Relaxed structures: R-3 ZnGeO3(0001) on R-3c Ga2O3(0001)

1 cell of ZnGeO3(0001) on 1 of Ga2O3(0001), with [2-1-10] along [1-210]; the film is strained by +0.4% and +0.4% in the plane and −0.2% along its normal. The learned potential PET-MAD placed the film on the substrate, for up to three pairs of terminations. DFT then relaxed up to 6 Å on each side of the interface, with the rest of the substrate held and the rest of the film rigid, and the same atoms of each slab alone.

The strained slab of R-3 ZnGeO3(0001) alone (8 Ge, 24 O and 8 Zn atoms), relaxed in r2SCAN+rVV10:
40
Lattice="4.9855 0 0 -2.4927 4.3175 0 0 0 30.24" pbc="T T F"
Zn 2.495 1.441 6.903
O -0.629 1.465 7.171
O 1.541 3.041 7.17
O -0.907 4.133 7.171
Ge 0.002 0.001 8.124
Ge 0.002 2.88 8.283
O 0.67 1.393 9.275
O -1.62 3.044 9.275
O 0.957 4.202 9.275
Zn 2.495 1.44 10.087
Zn 0.002 0.001 10.993
O 1.841 0.067 11.772
O 4.013 1.561 11.771
O 1.63 2.693 11.771
Ge 0.002 2.88 12.679
Ge 2.494 1.44 12.974
O 0.866 1.629 13.883
O -1.515 2.757 13.88
O 0.655 4.254 13.882
Zn 0.002 0.001 14.649
Zn 0.002 2.879 15.59
O 1.52 0.122 16.359
O 4.123 1.254 16.359
O 1.841 2.945 16.36
Ge 2.494 1.441 17.267
Ge 0.001 0.001 17.561
O 3.358 0.19 18.47
O 0.977 1.318 18.468
O 3.147 2.815 18.469
Zn 0.002 2.88 19.246
Zn 2.497 1.44 20.153
O -0.665 1.49 20.965
O 1.543 2.995 20.967
O -0.867 4.154 20.964
Ge 0.004 0.001 21.957
Ge 0.004 2.879 22.116
O 0.635 1.415 23.069
O -1.579 3.067 23.07
O 0.956 4.159 23.069
Zn 2.497 1.441 23.337
